Relaxed surfaces of CaIn5O8 (R-3m)

Miller indices refer to the conventional cell with roughly a = 6.6 Å, c = 16.1 Å. A slab's termination, or an adsorbate's site, needn't be the most stable one. Unless it was free, the lattice is the bulk crystal's, which may come from another functional.

A (01-12) slab (4 Ca, 20 In and 32 O atoms), relaxed in RPBE with the first 26 atoms held:
56
Lattice="9.4374 0 0 0.0367 9.4373 0 0 0 24.4573" pbc="T T F"
O 7.041 2.313 10.936
O 2.341 7.032 10.936
In 7.106 0.027 11.009
O 4.865 0.145 11.002
In 4.755 2.387 11.009
O 4.646 4.628 11.017
In 2.405 4.746 11.009
O 0.164 4.864 11.002
In 0.055 7.105 11.009
O 9.383 9.347 11.017
O 2.47 2.46 11.083
O 7.207 7.179 11.083
In 8.344 3.611 12.229
In 3.643 8.33 12.229
O 4.646 2.403 13.251
O 2.421 4.637 13.251
O 9.383 7.121 13.251
O 7.158 9.356 13.251
Ca 0.037 0.037 13.369
In 2.405 2.396 13.369
Ca 4.774 4.755 13.369
In 7.142 7.115 13.369
O 2.39 0.155 13.486
O 0.164 2.389 13.486
O 7.127 4.874 13.486
O 4.901 7.108 13.486
In 3.707 3.693 7.439
Ca 4.788 0.004 8.575
O 9.357 2.483 8.622
O 7.159 4.6 8.645
Ca 0.022 4.788 8.575
O 4.628 7.141 8.645
O 2.52 9.347 8.622
O 4.915 2.407 8.807
In 7.187 2.438 8.774
O 2.426 4.905 8.807
In 2.465 7.177 8.774
O 7.005 0.335 8.885
O 0.362 7.003 8.885
In 1.041 1.037 9.566
In 5.884 5.861 9.696
In 5.888 1.182 14.556
In 1.205 5.883 14.556
In 2.419 0.022 15.642
O 2.185 2.177 15.555
In 0.031 2.419 15.642
O 7.255 2.494 15.621
O 7.112 7.084 15.587
O 2.522 7.245 15.621
In 7.168 4.747 15.654
In 4.775 7.15 15.654
O 0.195 0.194 15.843
O 9.342 4.628 15.787
O 5.097 5.078 15.797
O 4.664 9.324 15.787
In 8.341 8.308 17.138

A (01-12) slab with O added as an adsorbate (4 Ca, 20 In and 33 O atoms), relaxed in RPBE with the first 41 atoms held:
57
Lattice="9.4374 0 0 0.0367 9.4373 0 0 0 24.4573" pbc="T T F"
In 8.341 8.308 6.069
O 0.195 0.194 7.364
O 9.342 4.628 7.42
O 5.097 5.078 7.41
O 4.664 9.324 7.42
In 2.419 0.022 7.566
In 0.031 2.419 7.566
O 7.255 2.494 7.586
In 7.168 4.747 7.553
In 4.775 7.15 7.553
O 7.112 7.084 7.62
O 2.522 7.245 7.586
O 2.185 2.177 7.652
In 5.888 1.182 8.651
In 1.205 5.883 8.651
O 2.39 0.155 9.721
O 0.164 2.389 9.721
O 7.127 4.874 9.721
O 4.901 7.108 9.721
Ca 0.037 0.037 9.839
In 2.405 2.396 9.839
Ca 4.774 4.755 9.839
In 7.142 7.115 9.839
O 4.646 2.403 9.957
O 2.421 4.637 9.957
O 9.383 7.121 9.957
O 7.158 9.356 9.957
In 8.344 3.611 10.979
In 3.643 8.33 10.979
O 2.47 2.46 12.125
O 7.207 7.179 12.125
In 7.106 0.027 12.198
O 4.865 0.145 12.205
In 4.755 2.387 12.198
O 4.646 4.628 12.191
In 2.405 4.746 12.198
O 0.164 4.864 12.205
In 0.055 7.105 12.198
O 9.383 9.347 12.191
O 7.041 2.313 12.271
O 2.341 7.032 12.271
In 1.055 1.08 13.573
In 5.85 5.884 13.553
O 6.958 0.378 14.346
O 4.978 2.502 14.286
O 0.456 6.976 14.328
In 7.214 2.465 14.422
In 2.525 7.261 14.422
O 2.557 9.396 14.44
O 2.438 4.778 14.521
O 9.39 2.515 14.551
O 7.179 4.636 14.553
O 4.626 7.183 14.64
Ca 9.447 4.804 14.664
Ca 4.745 0.218 15.057
In 3.43 3.272 15.532
O 3.833 1.82 16.772

A (01-12) slab with O added as an adsorbate (4 Ca, 20 In and 33 O atoms), relaxed in RPBE with the first 41 atoms held:
57
Lattice="9.4374 0 0 0.0367 9.4373 0 0 0 24.4573" pbc="T T F"
In 3.707 3.693 6.189
Ca 4.788 0.004 7.325
Ca 0.022 4.788 7.325
O 9.357 2.483 7.372
O 7.159 4.6 7.395
O 4.628 7.141 7.395
O 2.52 9.347 7.372
In 7.187 2.438 7.524
In 2.465 7.177 7.524
O 7.005 0.335 7.635
O 4.915 2.407 7.557
O 2.426 4.905 7.557
O 0.362 7.003 7.635
In 1.041 1.037 8.316
In 5.884 5.861 8.446
O 7.041 2.313 9.686
O 2.341 7.032 9.686
In 7.106 0.027 9.759
O 4.865 0.145 9.752
In 4.755 2.387 9.759
O 2.47 2.46 9.833
O 4.646 4.628 9.767
In 2.405 4.746 9.759
O 0.164 4.864 9.752
In 0.055 7.105 9.759
O 7.207 7.179 9.833
O 9.383 9.347 9.767
In 8.344 3.611 10.979
In 3.643 8.33 10.979
O 4.646 2.403 12.001
O 2.421 4.637 12.001
O 9.383 7.121 12.001
O 7.158 9.356 12.001
Ca 0.037 0.037 12.119
In 2.405 2.396 12.119
Ca 4.774 4.755 12.119
In 7.142 7.115 12.119
O 2.39 0.155 12.236
O 0.164 2.389 12.236
O 7.127 4.874 12.236
O 4.901 7.108 12.236
In 5.895 1.216 13.242
In 1.216 5.918 13.335
O 7.373 6.99 14.216
O 2.089 2.013 14.338
In 9.424 2.404 14.408
O 7.244 2.487 14.368
In 7.222 4.734 14.4
In 2.548 9.371 14.371
O 4.698 9.375 14.377
O 9.388 4.588 14.541
O 2.53 7.249 14.455
O 5.179 5.124 14.557
In 5.008 7.214 14.722
O 9.347 0.175 14.764
In 7.796 8.586 15.568
O 6.146 7.991 16.504

A (01-12) slab with O added as an adsorbate (4 Ca, 20 In and 33 O atoms), relaxed in RPBE with the first 41 atoms held:
57
Lattice="9.4374 0 0 0.0367 9.4373 0 0 0 24.4573" pbc="T T F"
In 8.341 8.308 6.069
O 0.195 0.194 7.364
O 9.342 4.628 7.42
O 5.097 5.078 7.41
O 4.664 9.324 7.42
In 2.419 0.022 7.566
In 0.031 2.419 7.566
O 7.255 2.494 7.586
In 7.168 4.747 7.553
In 4.775 7.15 7.553
O 7.112 7.084 7.62
O 2.522 7.245 7.586
O 2.185 2.177 7.652
In 5.888 1.182 8.651
In 1.205 5.883 8.651
O 2.39 0.155 9.721
O 0.164 2.389 9.721
O 7.127 4.874 9.721
O 4.901 7.108 9.721
Ca 0.037 0.037 9.839
In 2.405 2.396 9.839
Ca 4.774 4.755 9.839
In 7.142 7.115 9.839
O 4.646 2.403 9.957
O 2.421 4.637 9.957
O 9.383 7.121 9.957
O 7.158 9.356 9.957
In 8.344 3.611 10.979
In 3.643 8.33 10.979
O 2.47 2.46 12.125
O 7.207 7.179 12.125
In 7.106 0.027 12.198
O 4.865 0.145 12.205
In 4.755 2.387 12.198
O 4.646 4.628 12.191
In 2.405 4.746 12.198
O 0.164 4.864 12.205
In 0.055 7.105 12.198
O 9.383 9.347 12.191
O 7.041 2.313 12.271
O 2.341 7.032 12.271
In 5.902 5.879 13.488
In 1.073 1.069 13.597
O 6.988 0.36 14.324
O 0.387 6.987 14.324
O 4.899 2.411 14.4
In 7.22 2.447 14.43
O 2.43 4.89 14.4
In 2.475 7.21 14.43
O 9.378 2.507 14.535
O 7.156 4.598 14.547
O 4.626 7.138 14.547
O 2.543 9.369 14.535
Ca 4.795 0.001 14.699
Ca 0.02 4.795 14.699
In 3.711 3.697 15.6
O 3.604 3.59 17.521

A (01-12) slab with O added as an adsorbate (4 Ca, 20 In and 33 O atoms), relaxed in RPBE with the first 41 atoms held:
57
Lattice="9.4374 0 0 0.0367 9.4373 0 0 0 24.4573" pbc="T T F"
In 8.341 8.308 6.069
O 0.195 0.194 7.364
O 9.342 4.628 7.42
O 5.097 5.078 7.41
O 4.664 9.324 7.42
In 2.419 0.022 7.566
In 0.031 2.419 7.566
O 7.255 2.494 7.586
In 7.168 4.747 7.553
In 4.775 7.15 7.553
O 7.112 7.084 7.62
O 2.522 7.245 7.586
O 2.185 2.177 7.652
In 5.888 1.182 8.651
In 1.205 5.883 8.651
O 2.39 0.155 9.721
O 0.164 2.389 9.721
O 7.127 4.874 9.721
O 4.901 7.108 9.721
Ca 0.037 0.037 9.839
In 2.405 2.396 9.839
Ca 4.774 4.755 9.839
In 7.142 7.115 9.839
O 4.646 2.403 9.957
O 2.421 4.637 9.957
O 9.383 7.121 9.957
O 7.158 9.356 9.957
In 8.344 3.611 10.979
In 3.643 8.33 10.979
O 2.47 2.46 12.125
O 7.207 7.179 12.125
In 7.106 0.027 12.198
O 4.865 0.145 12.205
In 4.755 2.387 12.198
O 4.646 4.628 12.191
In 2.405 4.746 12.198
O 0.164 4.864 12.205
In 0.055 7.105 12.198
O 9.383 9.347 12.191
O 7.041 2.313 12.271
O 2.341 7.032 12.271
In 1.13 1.182 13.395
O 2.535 9.326 14.052
O 6.931 0.034 14.391
O 5.045 2.584 14.428
In 4.951 4.822 14.363
O 2.564 5.074 14.39
O 9.384 6.923 14.402
In 7.255 7.114 14.397
In 7.204 2.356 14.462
O 9.321 2.378 14.54
Ca 0.131 4.594 14.643
O 7.179 4.595 14.744
O 5.263 6.882 14.73
In 2.251 7.268 14.699
Ca 4.585 9.264 14.959
O 3.218 7.972 16.325

A (01-12) slab with Cl added as an adsorbate (4 Ca, 1 Cl, 20 In and 32 O atoms), relaxed in RPBE with the first 41 atoms held:
57
Lattice="9.4374 0 0 0.0367 9.4373 0 0 0 24.4573" pbc="T T F"
In 8.341 8.308 6.069
O 0.195 0.194 7.364
O 9.342 4.628 7.42
O 5.097 5.078 7.41
O 4.664 9.324 7.42
In 2.419 0.022 7.566
In 0.031 2.419 7.566
O 7.255 2.494 7.586
In 7.168 4.747 7.553
In 4.775 7.15 7.553
O 7.112 7.084 7.62
O 2.522 7.245 7.586
O 2.185 2.177 7.652
In 5.888 1.182 8.651
In 1.205 5.883 8.651
O 2.39 0.155 9.721
O 0.164 2.389 9.721
O 7.127 4.874 9.721
O 4.901 7.108 9.721
Ca 0.037 0.037 9.839
In 2.405 2.396 9.839
Ca 4.774 4.755 9.839
In 7.142 7.115 9.839
O 4.646 2.403 9.957
O 2.421 4.637 9.957
O 9.383 7.121 9.957
O 7.158 9.356 9.957
In 8.344 3.611 10.979
In 3.643 8.33 10.979
O 2.47 2.46 12.125
O 7.207 7.179 12.125
In 7.106 0.027 12.198
O 4.865 0.145 12.205
In 4.755 2.387 12.198
O 4.646 4.628 12.191
In 2.405 4.746 12.198
O 0.164 4.864 12.205
In 0.055 7.105 12.198
O 9.383 9.347 12.191
O 7.041 2.313 12.271
O 2.341 7.032 12.271
In 5.963 5.975 13.344
In 1.113 1.112 13.544
O 6.948 0.288 14.331
O 0.327 6.931 14.332
O 4.89 2.4 14.441
In 7.193 2.371 14.437
O 2.466 4.885 14.448
In 2.412 7.189 14.437
O 9.333 2.496 14.529
O 2.517 9.332 14.532
O 6.836 4.56 14.69
Ca 9.433 4.752 14.675
O 4.595 6.928 14.665
Ca 4.789 9.397 14.666
In 4.348 4.282 15.264
Cl 4.283 4.235 17.65

A (01-12) slab with Cl added as an adsorbate (4 Ca, 1 Cl, 20 In and 32 O atoms), relaxed in RPBE with the first 41 atoms held:
57
Lattice="9.4374 0 0 0.0367 9.4373 0 0 0 24.4573" pbc="T T F"
In 3.707 3.693 6.189
Ca 4.788 0.004 7.325
Ca 0.022 4.788 7.325
O 9.357 2.483 7.372
O 7.159 4.6 7.395
O 4.628 7.141 7.395
O 2.52 9.347 7.372
In 7.187 2.438 7.524
In 2.465 7.177 7.524
O 7.005 0.335 7.635
O 4.915 2.407 7.557
O 2.426 4.905 7.557
O 0.362 7.003 7.635
In 1.041 1.037 8.316
In 5.884 5.861 8.446
O 7.041 2.313 9.686
O 2.341 7.032 9.686
In 7.106 0.027 9.759
O 4.865 0.145 9.752
In 4.755 2.387 9.759
O 2.47 2.46 9.833
O 4.646 4.628 9.767
In 2.405 4.746 9.759
O 0.164 4.864 9.752
In 0.055 7.105 9.759
O 7.207 7.179 9.833
O 9.383 9.347 9.767
In 8.344 3.611 10.979
In 3.643 8.33 10.979
O 4.646 2.403 12.001
O 2.421 4.637 12.001
O 9.383 7.121 12.001
O 7.158 9.356 12.001
Ca 0.037 0.037 12.119
In 2.405 2.396 12.119
Ca 4.774 4.755 12.119
In 7.142 7.115 12.119
O 2.39 0.155 12.236
O 0.164 2.389 12.236
O 7.127 4.874 12.236
O 4.901 7.108 12.236
In 5.885 1.182 13.296
In 1.205 5.881 13.297
O 2.152 2.144 14.324
In 2.477 0.024 14.403
In 0.034 2.477 14.403
O 7.275 2.461 14.403
In 7.156 4.675 14.418
In 4.703 7.137 14.418
O 7.122 7.094 14.392
O 2.49 7.265 14.404
O 5.111 5.091 14.534
O 0.176 0.174 14.611
O 9.324 4.664 14.552
O 4.7 9.306 14.551
In 8.35 8.31 15.526
Cl 8.204 8.153 17.88

A (01-12) slab with Cl added as an adsorbate (4 Ca, 1 Cl, 20 In and 32 O atoms), relaxed in RPBE with the first 41 atoms held:
57
Lattice="9.4374 0 0 0.0367 9.4373 0 0 0 24.4573" pbc="T T F"
In 8.341 8.308 6.069
O 0.195 0.194 7.364
O 9.342 4.628 7.42
O 5.097 5.078 7.41
O 4.664 9.324 7.42
In 2.419 0.022 7.566
In 0.031 2.419 7.566
O 7.255 2.494 7.586
In 7.168 4.747 7.553
In 4.775 7.15 7.553
O 7.112 7.084 7.62
O 2.522 7.245 7.586
O 2.185 2.177 7.652
In 5.888 1.182 8.651
In 1.205 5.883 8.651
O 2.39 0.155 9.721
O 0.164 2.389 9.721
O 7.127 4.874 9.721
O 4.901 7.108 9.721
Ca 0.037 0.037 9.839
In 2.405 2.396 9.839
Ca 4.774 4.755 9.839
In 7.142 7.115 9.839
O 4.646 2.403 9.957
O 2.421 4.637 9.957
O 9.383 7.121 9.957
O 7.158 9.356 9.957
In 8.344 3.611 10.979
In 3.643 8.33 10.979
O 2.47 2.46 12.125
O 7.207 7.179 12.125
In 7.106 0.027 12.198
O 4.865 0.145 12.205
In 4.755 2.387 12.198
O 4.646 4.628 12.191
In 2.405 4.746 12.198
O 0.164 4.864 12.205
In 0.055 7.105 12.198
O 9.383 9.347 12.191
O 7.041 2.313 12.271
O 2.341 7.032 12.271
In 1.137 1.134 13.451
In 5.035 4.956 14.302
O 6.995 0.107 14.393
O 5.041 2.519 14.396
O 2.646 5.14 14.448
O 0.053 6.967 14.365
In 7.223 2.401 14.459
O 9.356 2.416 14.545
In 2.298 7.231 14.463
Ca 4.688 0.07 14.61
O 2.469 9.297 14.556
O 7.126 4.59 14.744
Ca 0.031 4.665 14.674
O 5.125 7.07 14.73
In 7.307 7.37 14.847
Cl 7.756 7.222 17.243
